Relaxed structures: SrPdP

In SrPdP, every Pd atom was replaced by Rh or Pt. Each began in the structure of SrPdP, and the atoms and the lattice relaxed within its symmetry.

SrPdP (P63/mmc), relaxed in PBEsol+SOC (VASP):
{"group": "P6_3/mmc", "cell": {"a": 4.094, "c": 8.879}, "sites": [["P", "2d", "1/3", "2/3", 0.75], ["Pd", "2c", "1/3", "2/3", 0.25], ["Sr", "2a", 0, 0, 0]]}

SrPdP (P63/mmc), relaxed in vdW-DF3-opt2 (Quantum ESPRESSO):
{"group": "P6_3/mmc", "cell": {"a": 4.139, "c": 8.819}, "sites": [["P", "2d", "1/3", "2/3", 0.75], ["Pd", "2c", "1/3", "2/3", 0.25], ["Sr", "2a", 0, 0, 0]]}

SrPdP (P63/mmc), relaxed in TPSS (VASP):
{"group": "P6_3/mmc", "cell": {"a": 4.152, "c": 8.902}, "sites": [["P", "2d", "1/3", "2/3", 0.75], ["Pd", "2c", "1/3", "2/3", 0.25], ["Sr", "2a", 0, 0, 0]]}

SrRhP (P63/mmc), relaxed in PBEsol (our DFT code):
{"group": "P6_3/mmc", "cell": {"a": 3.983, "c": 9.129}, "sites": [["P", "2d", "1/3", "2/3", 0.75], ["Rh", "2c", "1/3", "2/3", 0.25], ["Sr", "2a", 0, 0, 0]]}

SrRhP (P63/mmc), relaxed in vdW-DF3-opt2 (Quantum ESPRESSO):
{"group": "P6_3/mmc", "cell": {"a": 4.022, "c": 9.102}, "sites": [["P", "2d", "1/3", "2/3", 0.75], ["Rh", "2c", "1/3", "2/3", 0.25], ["Sr", "2a", 0, 0, 0]]}

SrPtP (P63/mmc), relaxed in PBEsol (our DFT code):
{"group": "P6_3/mmc", "cell": {"a": 4.068, "c": 8.994}, "sites": [["P", "2d", "1/3", "2/3", 0.75], ["Pt", "2c", "1/3", "2/3", 0.25], ["Sr", "2a", 0, 0, 0]]}

SrPtP (P63/mmc), relaxed in PBEsol+SOC (VASP):
{"group": "P6_3/mmc", "cell": {"a": 4.065, "c": 9.021}, "sites": [["P", "2d", "1/3", "2/3", 0.75], ["Pt", "2c", "1/3", "2/3", 0.25], ["Sr", "2a", 0, 0, 0]]}

SrPtP (P63/mmc), relaxed in vdW-DF3-opt2 (Quantum ESPRESSO):
{"group": "P6_3/mmc", "cell": {"a": 4.107, "c": 8.944}, "sites": [["P", "2d", "1/3", "2/3", 0.75], ["Pt", "2c", "1/3", "2/3", 0.25], ["Sr", "2a", 0, 0, 0]]}

SrPtP (P63/mmc), relaxed in TPSS (VASP):
{"group": "P6_3/mmc", "cell": {"a": 4.116, "c": 9.046}, "sites": [["P", "2d", "1/3", "2/3", 0.75], ["Pt", "2c", "1/3", "2/3", 0.25], ["Sr", "2a", 0, 0, 0]]}
